Relaxed structures from a DFT study of interstitial F at the coincidence interface of C54 TiSi2(001) with Ti-terminated TiN(111)

They can include metastable forms and reference structures, such as a clean host or a free molecule. Learned potentials proposed many of the starting structures, and made any amorphous part.

A periodic cell (1 F, 64 Si and 32 Ti atoms), relaxed in r2SCAN:
97
Lattice="9.5577 0 0 4.7789 8.228 8.5215 4.7789 -8.228 8.5215" pbc="T T T"
Ti 2.426 0.039 0.091
Ti 7.207 0.04 0.1
Ti 6.005 -2.016 2.228
Ti 10.78 -2.026 2.223
Si 3.616 -0.678 2.21
Si 8.395 -0.684 2.229
Si 10.768 0.723 2.2
Si 6.015 0.767 2.219
Ti 3.629 2.091 2.207
Ti 8.393 2.087 2.229
Si 11.9 1.499 4.235
Si 2.427 -1.346 4.327
Ti 4.833 0.004 4.31
Si 9.57 2.824 4.338
Ti 7.208 -4.092 4.362
Ti 11.992 -4.082 4.369
Si 4.833 -2.769 4.353
Si 9.582 -2.763 4.355
Si 7.221 -1.309 4.353
Ti 9.594 0.037 4.357
Si 7.192 1.366 4.375
Si 4.785 2.766 4.396
Ti 7.193 4.147 4.361
Ti 11.972 4.168 4.35
Si 12.763 0.421 6.122
Ti 6.007 -6.146 6.491
Ti 10.788 -6.142 6.503
Si 8.395 -4.811 6.496
Si 13.179 -4.824 6.495
Si 6.018 -3.364 6.495
Si 10.778 -3.375 6.489
Ti 13.178 -2.081 6.483
Ti 8.389 -2.045 6.493
Si 10.689 -0.772 6.524
Si 6.033 -0.731 6.48
Si 8.397 0.752 6.499
Ti 5.986 2.061 6.54
Ti 10.763 2.099 6.461
Si 8.432 3.442 6.456
Si 13.149 3.56 6.49
Si 6.016 4.881 6.491
Si 10.784 4.899 6.484
Ti 8.399 6.211 6.488
Ti 13.182 6.226 6.492
F 13.717 1.076 7.457
Si 9.597 -6.866 8.617
Si 14.367 -6.846 8.617
Si 7.203 -5.425 8.617
Si 11.979 -5.411 8.628
Ti 9.596 -4.087 8.624
Ti 14.371 -4.095 8.621
Si 7.21 -2.775 8.624
Si 11.98 -2.759 8.623
Si 4.839 -1.401 8.628
Si 9.584 -1.316 8.638
Ti 7.229 0.019 8.647
Ti 11.998 0.056 8.603
Si 9.602 1.366 8.615
Si 11.96 2.85 8.633
Si 7.351 2.936 8.565
Ti 9.609 4.172 8.619
Ti 14.375 4.199 8.629
Si 7.216 5.509 8.625
Si 11.977 5.488 8.615
Si 9.598 6.938 8.617
Si 14.372 6.949 8.62
Si 5.358 1.737 9.074
Si 15.566 -4.808 10.738
Si 13.172 -3.353 10.749
Si 13.21 -0.649 10.726
Si 10.796 0.755 10.748
Si 10.783 -4.815 10.762
Si 8.411 -3.366 10.751
Ti 15.579 -2.059 10.76
Ti 10.8 -2.028 10.752
Si 8.435 -0.719 10.768
Ti 8.394 2.079 10.753
Ti 13.162 2.108 10.792
Si 10.771 3.427 10.758
Si 15.552 3.49 10.803
Si 8.411 4.885 10.759
Si 13.157 4.889 10.758
Si 6.131 0.569 10.92
Si 9.599 -2.761 12.886
Si 14.36 -2.745 12.883
Si 11.987 -1.296 12.873
Si 16.764 -1.307 12.894
Ti 9.597 0.031 12.887
Ti 14.36 0.025 12.915
Si 11.979 1.354 12.893
Si 16.785 1.405 12.921
Si 9.597 2.804 12.882
Si 14.372 2.793 12.902
Si 10.795 -0.693 15.008
Si 15.57 -0.681 15.018
Si 17.965 0.742 15.021
Si 13.174 0.763 15.021

A periodic cell (1 F, 64 Si and 32 Ti atoms), relaxed in r2SCAN:
97
Lattice="9.5577 0 0 4.7789 8.228 8.5215 4.7789 -8.228 8.5215" pbc="T T T"
Ti 7.792 0.126 0.361
Ti 3.01 0.157 0.384
Ti 1.806 -1.908 2.517
Ti 6.569 -1.902 2.542
Si 4.198 -0.581 2.496
Si 8.976 -0.572 2.513
Si 1.808 0.87 2.511
Si 6.589 0.867 2.493
Ti 4.204 2.196 2.501
Ti 8.975 2.202 2.508
Ti 2.994 -3.966 4.64
Si 5.383 -2.643 4.649
Si 3.008 -1.197 4.638
Si 7.783 -1.206 4.648
Ti 5.398 0.125 4.624
Ti 10.174 0.145 4.643
Si 7.768 1.445 4.62
Si 3.018 1.455 4.619
Si 5.426 2.934 4.612
Si 10.16 2.868 4.63
Ti 3.026 4.238 4.617
Ti 7.767 4.251 4.634
Ti 7.773 -3.969 4.655
Si 10.176 -2.625 4.652
F 12.237 5.342 6.405
Si 10.705 4.55 6.476
Ti 6.584 -6.016 6.77
Ti 11.362 -5.981 6.772
Si 4.199 -4.678 6.771
Si 8.969 -4.692 6.773
Si 6.581 -3.255 6.776
Si 11.362 -3.257 6.772
Ti 4.191 -1.926 6.771
Ti 8.969 -1.931 6.77
Si 6.576 -0.611 6.769
Si 11.36 -0.607 6.764
Si 4.192 0.788 6.765
Si 8.953 0.807 6.767
Ti 6.559 2.132 6.768
Ti 11.355 2.119 6.763
Si 4.269 3.275 6.764
Si 8.743 3.355 6.835
Si 6.556 4.976 6.766
Ti 8.941 6.318 6.754
Ti 4.268 6.436 6.783
Si 10.174 -6.758 8.889
Si 5.403 -6.737 8.905
Si 7.778 -5.3 8.905
Si 12.569 -5.309 8.898
Ti 5.391 -3.965 8.905
Ti 10.17 -3.976 8.896
Si 7.778 -2.64 8.899
Si 12.548 -2.633 8.889
Si 5.383 -1.206 8.899
Si 10.167 -1.207 8.887
Ti 7.762 0.134 8.903
Ti 12.541 0.137 8.901
Si 5.361 1.455 8.91
Si 10.148 1.459 8.906
Si 12.517 3.015 8.869
Ti 10.126 4.237 8.899
Ti 5.359 4.265 8.897
Si 7.761 5.589 8.901
Si 10.197 6.989 8.873
Si 5.428 7.069 8.918
Si 7.7 2.899 8.953
Si 12.623 5.612 9.043
Si 6.58 -4.685 11.033
Si 11.37 -4.697 11.016
Si 13.726 -3.272 11.004
Si 8.98 -3.242 11.018
Ti 6.598 -1.904 11.02
Ti 11.36 -1.912 11.019
Si 9.007 -0.568 11.001
Si 13.747 -0.566 11.018
Si 6.58 0.883 11.025
Si 11.357 0.887 11.026
Ti 8.967 2.214 11.028
Ti 13.735 2.215 11.016
Si 11.354 3.547 11.038
Si 6.551 3.561 11.046
Si 8.966 4.987 11.033
Si 13.76 4.976 11.073
Si 14.829 -2.523 13.041
Si 12.542 -1.172 13.142
Si 7.807 -1.003 13.08
Si 10.172 -2.637 13.151
Ti 10.173 0.165 13.165
Ti 14.947 0.155 13.158
Si 7.777 1.522 13.166
Si 12.554 1.486 13.157
Si 10.165 2.932 13.161
Si 14.929 2.924 13.161
Si 11.412 -0.541 15.281
Si 16.092 -0.398 15.31
Si 8.986 0.933 15.296
Si 13.746 0.899 15.288

A periodic cell (1 F, 64 Si and 32 Ti atoms), relaxed in r2SCAN:
97
Lattice="9.5577 0 0 4.7789 8.228 8.5215 4.7789 -8.228 8.5215" pbc="T T T"
Si 3.464 -1.323 2.485
Si 8.269 -1.311 2.469
Si 5.855 0.126 2.477
Si 10.657 0.117 2.461
Ti 8.253 1.45 2.452
Ti 3.476 1.46 2.471
Si 4.669 -3.393 4.619
Si 9.47 -3.38 4.629
Si 7.075 -1.945 4.608
Si 11.84 -1.941 4.606
Ti 4.68 -0.613 4.597
Ti 9.456 -0.6 4.595
Si 7.059 0.731 4.591
Si 11.851 0.724 4.592
Si 4.67 2.167 4.604
Si 9.446 2.17 4.581
Ti 7.065 3.508 4.591
Ti 11.846 3.511 4.593
Si 8.259 -5.436 6.732
Si 13.046 -5.431 6.729
Si 5.869 -3.997 6.732
Si 10.654 -4.001 6.738
Ti 8.257 -2.672 6.735
Ti 13.033 -2.666 6.731
Si 5.871 -1.335 6.724
Si 10.635 -1.346 6.721
Si 8.242 0.101 6.718
Si 13.038 0.085 6.728
Ti 5.862 1.444 6.726
Ti 10.628 1.404 6.695
Si 8.255 2.763 6.711
Si 13.013 2.785 6.732
Si 5.877 4.223 6.72
Si 10.585 4.189 6.678
Ti 8.261 5.562 6.712
Ti 13.06 5.564 6.701
F 12.094 5.834 8.492
Si 9.437 0.695 8.841
Si 11.861 1.894 8.801
Si 4.949 6.302 8.811
Ti 7.109 7.653 8.85
Si 9.44 -7.466 8.853
Si 14.255 -7.493 8.855
Si 7.062 -6.036 8.86
Si 11.851 -5.992 8.855
Ti 9.45 -4.712 8.86
Ti 14.236 -4.712 8.86
Si 7.062 -3.389 8.857
Si 11.845 -3.392 8.857
Si 9.445 -1.956 8.858
Si 14.24 -1.958 8.852
Ti 11.839 -0.669 8.851
Ti 7.064 -0.616 8.853
Si 14.248 0.69 8.855
Si 7.061 2.159 8.855
Ti 9.45 3.495 8.851
Ti 14.253 3.467 8.864
Si 7.095 4.811 8.863
Si 9.399 6.314 8.89
Ti 11.812 7.763 8.863
Si 11.791 4.224 9.037
Si 10.638 -5.442 10.989
Si 15.427 -5.44 10.986
Si 8.258 -3.994 10.985
Si 13.035 -4.007 10.982
Ti 10.648 -2.669 10.983
Ti 15.429 -2.669 10.98
Si 8.254 -1.337 10.985
Si 13.043 -1.337 10.971
Si 10.647 0.105 10.973
Si 15.441 0.11 10.98
Ti 8.268 1.44 10.98
Ti 13.043 1.442 10.985
Si 10.633 2.741 11.02
Si 15.437 2.77 10.998
Si 8.262 4.238 11.001
Si 13.079 4.293 11.038
Ti 10.628 5.535 11.038
Ti 15.435 5.55 11.002
Si 9.468 -3.401 13.102
Si 14.223 -3.376 13.1
Si 11.856 -1.952 13.096
Si 16.615 -1.935 13.114
Ti 9.453 -0.611 13.11
Ti 14.218 -0.589 13.081
Si 11.836 0.728 13.105
Si 16.622 0.735 13.116
Si 9.437 2.168 13.127
Si 14.231 2.181 13.119
Ti 11.843 3.509 13.129
Ti 16.618 3.511 13.124
Si 10.708 -1.277 15.202
Si 15.352 -1.249 15.173
Si 13.048 0.145 15.225
Si 17.833 0.126 15.235
Ti 10.654 1.458 15.244
Ti 15.436 1.471 15.25

A periodic cell (1 F, 64 Si and 32 Ti atoms), relaxed in r2SCAN:
97
Lattice="9.5577 0 0 4.7789 8.228 8.5215 4.7789 -8.228 8.5215" pbc="T T T"
Ti 1.22 -1.44 2.094
Ti 6.001 -1.427 2.096
Si 3.605 -0.099 2.106
Si 8.398 -0.096 2.108
Si 1.234 1.34 2.13
Si 5.991 1.353 2.121
Ti 7.184 -3.484 4.229
Ti 2.392 -3.446 4.197
Si 4.801 -2.125 4.227
Si 9.564 -2.143 4.217
Si 2.398 -0.695 4.222
Si 7.192 -0.705 4.226
Ti 4.798 0.626 4.233
Ti 9.579 0.631 4.238
Si 2.417 1.961 4.238
Si 7.191 1.956 4.231
Si 4.809 3.39 4.23
Si 9.58 3.395 4.233
Ti 10.772 -5.536 6.349
Si 3.627 -3.935 6.301
Si 10.76 -2.735 6.343
Ti 6.016 -5.506 6.363
Si 8.385 -4.199 6.354
Si 6.013 -2.731 6.357
Ti 3.603 -1.371 6.35
Ti 8.386 -1.424 6.352
Si 6.004 -0.081 6.353
Si 10.768 -0.083 6.359
Si 8.385 1.348 6.359
Si 3.609 1.351 6.36
Ti 6 2.672 6.359
Ti 10.772 2.672 6.358
Si 3.616 3.951 6.354
Si 8.385 3.996 6.359
Si 10.762 5.426 6.355
Si 6.018 5.454 6.356
Si 13.113 -6.267 6.537
Ti 7.2 -7.589 8.504
Ti 11.951 -7.575 8.541
Si 4.843 -6.334 8.537
Si 9.584 -6.278 8.501
Si 7.2 -4.809 8.499
Si 11.954 -4.782 8.521
Ti 4.808 -3.481 8.488
Ti 9.59 -3.48 8.483
Si 7.204 -2.148 8.48
Si 11.969 -2.145 8.473
Si 4.806 -0.704 8.473
Si 9.575 -0.702 8.486
Ti 7.193 0.63 8.482
Ti 11.971 0.628 8.485
Si 4.798 1.968 8.482
Si 9.58 1.955 8.485
Si 7.191 3.401 8.487
Si 11.959 3.401 8.49
Ti 4.796 4.738 8.475
Ti 9.577 4.728 8.495
Si 7.199 6.07 8.482
Si 11.955 6.06 8.498
Si 4.81 7.498 8.493
Si 9.564 7.51 8.508
Ti 8.382 -5.551 10.623
Ti 13.164 -5.55 10.628
Si 5.995 -4.221 10.619
Si 10.76 -4.207 10.627
Si 8.386 -2.774 10.618
Si 13.158 -2.768 10.606
Ti 5.982 -1.45 10.581
Ti 10.774 -1.43 10.609
Si 8.38 -0.104 10.613
Si 13.18 -0.087 10.595
Si 5.987 1.336 10.602
Si 10.79 1.36 10.604
Ti 8.388 2.678 10.613
Ti 13.166 2.68 10.611
Si 5.989 4.017 10.602
Si 10.771 4.021 10.625
Si 8.393 5.463 10.615
Si 13.16 5.456 10.614
Ti 11.976 -3.498 12.747
Si 9.597 -2.165 12.735
Si 14.369 -2.185 12.724
Si 7.116 -0.79 12.675
Si 12.03 -0.763 12.702
Ti 9.603 0.623 12.725
Ti 14.362 0.625 12.735
Si 7.131 1.997 12.701
Si 11.978 1.966 12.742
Si 14.355 3.425 12.733
Ti 7.201 -3.511 12.752
Si 9.555 3.402 12.754
F 8.639 0.352 14.518
Si 11.054 -0.112 14.831
Ti 8.355 -1.576 14.883
Ti 13.21 -1.465 14.87
Si 15.502 -0.126 14.91
Si 13.197 1.378 14.887

A periodic cell (1 F, 64 Si and 32 Ti atoms), relaxed in r2SCAN:
97
Lattice="9.5577 0 0 4.7789 8.228 8.5215 4.7789 -8.228 8.5215" pbc="T T T"
Ti 6.04 -2.049 2.132
Si 3.656 -0.703 2.121
Si 5.848 0.919 2.054
Si 1.367 0.996 2.123
Si 7.81 -0.284 2.405
F 9.34 -1.077 2.494
Ti 7.268 -4.104 4.251
Si 9.687 -2.957 4.329
Si 4.861 -2.781 4.267
Si 2.492 -1.315 4.258
Ti 4.866 0.027 4.254
Ti 9.681 0.044 4.271
Si 2.526 1.339 4.273
Si 7.259 1.403 4.257
Si 4.866 2.826 4.267
Si 9.673 2.818 4.269
Si 7.147 -1.427 4.367
Si 3.679 -4.841 6.383
Si 8.459 -4.836 6.383
Si 6.069 -3.387 6.39
Si 10.886 -3.388 6.409
Ti 8.477 -2.056 6.387
Ti 3.681 -2.047 6.389
Si 6.046 -0.681 6.405
Si 10.859 -0.712 6.39
Si 3.691 0.744 6.392
Si 8.459 0.731 6.376
Ti 6.074 2.068 6.378
Ti 10.862 2.073 6.386
Si 3.689 3.406 6.394
Si 8.465 3.405 6.376
Si 6.075 4.847 6.373
Si 10.853 4.857 6.39
Si 4.938 6.896 8.368
Ti 7.237 -8.213 8.512
Ti 12.006 -8.186 8.51
Si 4.838 -6.966 8.539
Si 9.58 -6.855 8.456
Si 7.241 -5.411 8.498
Si 12.027 -5.413 8.502
Ti 4.863 -4.085 8.507
Ti 9.641 -4.083 8.507
Si 7.262 -2.745 8.507
Si 12.046 -2.745 8.521
Si 4.87 -1.32 8.519
Si 9.656 -1.311 8.509
Ti 7.271 0.016 8.505
Ti 12.049 0.027 8.514
Si 9.658 1.346 8.504
Si 4.892 1.354 8.511
Si 7.281 2.782 8.504
Si 12.052 2.804 8.52
Ti 9.668 4.122 8.504
Ti 4.893 4.155 8.527
Si 7.307 5.435 8.487
Si 12.076 5.514 8.534
Si 9.639 6.915 8.506
Ti 8.438 -6.092 10.639
Ti 13.232 -6.08 10.644
Si 10.833 -4.764 10.642
Si 6.071 -4.745 10.643
Si 8.455 -3.344 10.639
Si 13.238 -3.348 10.645
Ti 6.069 -2.036 10.636
Ti 10.847 -2.03 10.637
Si 8.459 -0.702 10.632
Si 13.24 -0.7 10.637
Si 6.078 0.72 10.637
Si 10.847 0.735 10.636
Ti 13.24 2.022 10.635
Ti 8.463 2.057 10.637
Si 6.087 3.337 10.633
Si 10.844 3.376 10.642
Si 13.192 4.668 10.62
Si 8.511 4.814 10.65
Ti 6.148 6.057 10.621
Ti 7.276 -4.074 12.785
Ti 12.052 -4.093 12.767
Si 14.443 -2.756 12.769
Si 9.662 -2.747 12.76
Si 7.261 -1.311 12.759
Si 12.053 -1.327 12.756
Ti 9.651 0.019 12.755
Ti 14.429 0.017 12.77
Si 7.265 1.339 12.768
Si 12.028 1.348 12.769
Si 9.654 2.787 12.772
Si 14.434 2.751 12.763
Ti 7.274 4.113 12.765
Ti 8.448 -2.058 14.865
Ti 13.242 -2.051 14.888
Si 10.859 -0.704 14.859
Si 15.624 -0.715 14.897
Si 8.454 0.726 14.891
Si 13.207 0.713 14.885
Ti 10.836 2.054 14.913
Ti 15.625 2.054 14.901

A periodic cell (64 Si and 32 Ti atoms), relaxed in r2SCAN:
96
Lattice="9.5577 0 0 4.7789 8.228 8.5215 4.7789 -8.228 8.5215" pbc="T T T"
Ti 1.283 -2.04 2.121
Ti 6.062 -2.04 2.12
Si 3.674 -0.702 2.122
Si 8.452 -0.703 2.121
Si 1.282 0.743 2.123
Si 6.061 0.743 2.123
Ti 2.478 -4.091 4.254
Ti 7.257 -4.091 4.253
Si 4.868 -2.759 4.252
Si 9.646 -2.76 4.251
Si 2.477 -1.315 4.253
Si 7.255 -1.315 4.253
Ti 4.868 0.023 4.254
Ti 9.646 0.023 4.253
Si 2.478 1.355 4.252
Si 7.257 1.355 4.251
Si 4.866 2.8 4.253
Si 9.645 2.799 4.253
Ti 6.061 -6.155 6.381
Ti 10.84 -6.154 6.381
Si 3.673 -4.817 6.382
Si 8.452 -4.817 6.382
Si 6.061 -3.372 6.383
Si 10.84 -3.372 6.383
Ti 3.672 -2.04 6.381
Ti 8.451 -2.04 6.381
Si 6.063 -0.703 6.382
Si 10.842 -0.703 6.382
Si 3.672 0.742 6.383
Si 8.45 0.742 6.383
Ti 6.062 2.074 6.381
Ti 10.84 2.074 6.381
Si 3.674 3.411 6.382
Si 8.452 3.411 6.382
Si 6.061 4.856 6.383
Si 10.84 4.856 6.383
Ti 7.257 -8.205 8.515
Ti 12.035 -8.205 8.514
Si 4.867 -6.874 8.512
Si 9.646 -6.874 8.513
Si 7.255 -5.428 8.513
Si 12.034 -5.429 8.513
Ti 4.867 -4.091 8.514
Ti 9.646 -4.091 8.514
Si 7.257 -2.759 8.512
Si 12.036 -2.76 8.512
Si 4.866 -1.314 8.513
Si 9.645 -1.314 8.513
Ti 7.257 0.023 8.514
Ti 12.035 0.023 8.514
Si 4.867 1.355 8.512
Si 9.646 1.354 8.512
Si 7.255 2.8 8.513
Si 12.034 2.8 8.513
Ti 4.867 4.137 8.514
Ti 9.646 4.137 8.514
Si 7.257 5.468 8.512
Si 12.036 5.468 8.512
Si 4.866 6.914 8.514
Si 9.645 6.913 8.513
Ti 8.451 -6.154 10.642
Ti 13.23 -6.154 10.642
Si 6.063 -4.817 10.643
Si 10.842 -4.817 10.643
Si 8.45 -3.371 10.644
Si 13.229 -3.372 10.644
Ti 6.061 -2.04 10.642
Ti 10.84 -2.04 10.642
Si 8.452 -0.703 10.643
Si 13.231 -0.703 10.643
Si 6.061 0.742 10.644
Si 10.84 0.743 10.644
Ti 8.451 2.074 10.642
Ti 13.23 2.074 10.642
Si 6.063 3.411 10.643
Si 10.841 3.411 10.643
Si 8.451 4.856 10.644
Si 13.229 4.856 10.644
Ti 7.257 -4.091 12.775
Ti 12.036 -4.091 12.775
Si 9.646 -2.759 12.773
Si 14.425 -2.76 12.773
Si 7.255 -1.314 12.774
Si 12.034 -1.315 12.774
Ti 9.646 0.023 12.775
Ti 14.425 0.023 12.775
Si 7.257 1.354 12.773
Si 12.036 1.355 12.773
Si 9.645 2.799 12.774
Si 14.424 2.8 12.774
Ti 8.451 -2.04 14.903
Ti 13.23 -2.04 14.903
Si 10.842 -0.703 14.904
Si 15.62 -0.703 14.904
Si 8.45 0.742 14.905
Si 13.229 0.742 14.905

A periodic cell (1 F, 57 N, 84 Si and 118 Ti atoms), relaxed in r2SCAN with the first 59 atoms held:
260
Lattice="11.873 4.1324 0 2.3153 12.3972 0 -0.4881 -0.3071 22.7451" pbc="T T T"
N 1.489 0.721 18.71
N 5.993 2.881 18.668
N 3.136 3.07 18.7
N 7.623 5.269 18.695
N 4.684 5.479 18.718
N 9.222 7.666 18.739
N 3.45 8.088 18.72
N 10.833 10.036 18.676
N 7.937 10.29 18.726
N 2.166 10.709 18.737
N 12.441 12.46 18.709
N 9.554 12.662 18.678
N 6.671 12.865 18.701
N 11.152 15.067 18.676
N 10.489 5.062 18.759
N 1.853 5.725 18.753
N 12.097 7.457 18.769
N 6.315 7.886 18.763
N 5.061 10.464 18.775
Ti 6.109 4.567 19.762
Ti 10.93 11.698 19.77
Ti 0.026 -0.016 19.913
Ti 4.564 2.109 19.883
Ti 1.655 2.391 19.912
Ti 8.968 4.285 19.94
Ti 7.717 6.919 19.888
Ti 4.81 7.104 19.927
Ti 12.232 9.164 19.925
Ti 9.324 9.356 19.869
Ti 3.497 9.743 19.923
Ti 8.077 11.992 19.931
Ti 5.141 12.143 19.874
Ti 12.467 14.15 19.894
Ti 9.672 14.332 19.906
Ti 3.227 4.673 19.955
Ti 10.572 6.721 20.025
Ti 1.941 7.447 19.95
Ti 6.492 9.552 20.028
Si 1.203 1.204 22.134
Si 3.486 2.709 22.093
Si 8.522 5.519 22.101
Si 6.182 6.657 22.086
Si 1.659 9.376 22.079
Si 10.833 9.557 22.088
Si 8.543 10.79 22.101
Si 3.856 11.013 22.117
Si 8.488 13.602 22.071
Si 10.798 15.091 22.109
Si 3.765 5.577 22.229
Si 1.316 6.602 22.236
Ti 6.071 3.892 22.257
Ti 1.279 3.96 22.319
Ti 10.782 3.991 22.339
Ti 3.899 8.213 22.34
Ti 8.494 8.15 22.325
Ti 6.212 12.269 22.303
Ti 10.915 12.4 22.256
Si 10.831 6.714 22.496
Si 6.184 9.599 22.482
Ti 5.411 2.259 1.519
Ti 12.546 14.649 1.528
Si 3.069 3.671 1.628
Si 7.85 3.658 1.585
Si 5.359 5.006 1.601
Ti 7.793 6.385 1.612
Si 3.024 9.104 1.637
Ti 10.172 10.516 1.592
Si 3.055 11.89 1.625
Si 7.835 11.868 1.645
Si 12.599 11.912 1.597
Si 5.34 13.268 1.588
Si 10.103 13.259 1.568
Ti 0.7 2.222 1.714
Si 10.119 5.024 1.68
Ti 3.039 6.385 1.685
Si 5.472 7.769 1.708
Si 10.162 7.771 1.716
Si 7.796 9.115 1.71
Si 12.489 9.124 1.671
Ti 5.383 10.537 1.701
Ti 3.038 2.252 3.746
Si 5.452 3.634 3.732
Si 10.187 11.932 3.718
Si 7.693 13.278 3.713
Si 12.466 13.28 3.734
Ti 10.114 14.653 3.729
Si 0.632 0.826 3.813
Si 0.694 3.649 3.778
Si 10.22 3.63 3.757
Si 3.003 4.99 3.791
Si 7.736 4.973 3.761
Ti 5.402 6.361 3.798
Ti 10.156 6.373 3.819
Si 3.055 7.778 3.802
Si 7.802 7.752 3.803
Si 5.364 9.122 3.808
Si 10.128 9.154 3.764
Ti 3.008 10.517 3.784
Ti 7.768 10.528 3.792
Ti 12.528 10.541 3.766
Si 5.411 11.942 3.795
Ti 8.944 12.602 5.822
Si 4.282 1.599 5.871
Si 1.809 2.909 5.877
Si 6.573 2.938 5.885
Ti 4.22 4.314 5.916
Ti 8.983 4.325 5.903
Si 1.863 5.721 5.893
Si 6.642 5.684 5.923
Si 11.398 5.697 5.94
Si 8.918 7.042 5.934
Si 4.168 7.074 5.928
Ti 6.577 8.432 5.925
Ti 1.819 8.485 5.908
Ti 11.333 8.459 5.859
Si 4.222 9.848 5.923
Si 8.976 9.791 5.864
Si 6.534 11.198 5.899
Si 11.295 11.246 5.86
Ti 4.186 12.581 5.943
Si 11.351 14.005 5.875
Si 13.646 15.332 5.955
Si 11.308 9.872 7.924
Si 9.005 11.174 7.871
Ti 1.856 4.289 7.989
Si 1.788 7.084 8.028
Si 11.258 7.117 7.975
Si 6.626 9.87 8.013
Ti 6.534 12.608 7.994
Si 8.974 13.939 7.954
Si 11.229 15.341 8.017
Si 1.863 1.623 8.054
Si 4.175 2.902 8.071
Ti 6.559 4.312 8.115
Ti 11.375 4.339 8.138
Si 4.235 5.73 8.062
Si 9.016 5.7 8.073
Si 6.514 7.011 8.064
Ti 4.235 8.464 8.082
Ti 8.931 8.453 8.073
Si 1.855 9.879 8.083
Si 4.113 11.166 8.083
Ti 11.336 12.614 8.066
Si 7.949 11.793 9.839
Si 12.371 9.125 9.898
Ti 5.605 2.3 10.074
Ti 0.468 2.411 10.1
Ti 2.807 6.161 10.097
Ti 5.438 10.532 10.145
Ti 10.161 10.527 10.085
Ti 12.326 14.726 10.119
Ti 7.791 6.275 10.15
Si 5.81 7.909 10.241
Si 3.866 12.568 10.232
Si 2.914 3.45 10.335
Si 7.788 3.68 10.319
Si 5.084 5.018 10.331
Si 10.166 5.047 10.333
Si 10.071 7.926 10.348
Si 12.504 11.953 10.344
Si 10.123 13.105 10.334
Si 7.879 9.217 10.384
Si 3.534 8.513 10.524
Si 6.156 13.103 10.565
F 2.085 10.683 11.384
Ti 12.183 9.103 12.383
Ti 8.074 11.956 12.375
Ti -0.039 0.084 12.456
Ti 1.655 2.359 12.524
Ti 8.989 4.341 12.518
Ti 6.195 4.514 12.545
Ti 3.298 4.766 12.521
Ti 10.581 6.681 12.489
Ti 4.848 7.081 12.479
Ti 2.007 7.38 12.529
Ti 9.714 14.388 12.479
Ti 4.485 2.151 12.563
Ti 7.724 6.982 12.647
Ti 9.339 9.321 12.583
Ti 6.446 9.508 12.563
Ti 3.607 9.784 12.639
Ti 10.948 11.733 12.553
Ti 5.163 12.13 12.614
Ti 12.542 14.067 12.687
N 2.996 1.42 13.743
N 0.121 1.661 13.716
N 4.632 3.825 13.715
N 1.736 4.048 13.655
N 9.109 6.005 13.746
N 6.231 6.205 13.72
N 3.352 6.424 13.732
N 10.733 8.373 13.703
N 4.964 8.783 13.737
N 2.11 9.029 13.737
N 12.348 10.765 13.675
N 9.442 11.003 13.699
N 6.586 11.202 13.709
N 3.648 11.465 13.74
N 11.039 13.384 13.743
N 8.193 13.597 13.688
N 12.7 15.786 13.72
N 7.522 3.597 13.753
N 7.837 8.624 13.774
Ti 5.994 2.881 14.922
Ti 3.109 3.093 14.947
Ti 10.482 5.054 14.947
Ti 4.741 5.484 14.937
Ti 1.835 5.691 14.906
Ti 12.105 7.447 14.906
Ti 10.855 10.053 14.914
Ti 7.947 10.277 14.945
Ti 9.568 12.664 14.912
Ti 6.687 12.867 14.935
Ti 1.492 0.697 14.956
Ti 7.611 5.271 14.956
Ti 9.231 7.675 14.973
Ti 6.33 7.878 14.979
Ti 3.453 8.092 14.969
Ti 5.072 10.48 14.967
Ti 2.202 10.71 14.973
Ti 12.464 12.442 14.954
Ti 11.18 15.053 14.962
N -0.009 -0.009 16.236
N 4.489 2.147 16.202
N 1.606 2.381 16.22
N 8.999 4.338 16.222
N 6.103 4.545 16.209
N 3.217 4.763 16.208
N 10.614 6.721 16.226
N 7.731 6.94 16.239
N 4.834 7.152 16.235
N 1.96 7.363 16.221
N 12.221 9.11 16.207
N 9.338 9.327 16.222
N 6.453 9.541 16.243
N 3.574 9.76 16.244
N 10.943 11.714 16.201
N 8.059 11.938 16.214
N 5.188 12.155 16.226
N 12.568 14.118 16.228
N 9.678 14.325 16.204
Ti 2.984 1.427 17.49
Ti 0.115 1.661 17.521
Ti 7.495 3.608 17.462
Ti 4.594 3.823 17.472
Ti 1.723 4.046 17.512
Ti 9.108 5.996 17.517
Ti 6.211 6.217 17.489
Ti 3.34 6.42 17.505
Ti 10.729 8.386 17.505
Ti 7.821 8.601 17.529
Ti 4.954 8.829 17.539
Ti 2.058 9.041 17.504
Ti 12.336 10.778 17.473
Ti 9.44 10.982 17.464
Ti 6.561 11.205 17.514
Ti 3.683 11.436 17.502
Ti 11.063 13.392 17.471
Ti 8.187 13.604 17.474
Ti 12.687 15.791 17.516
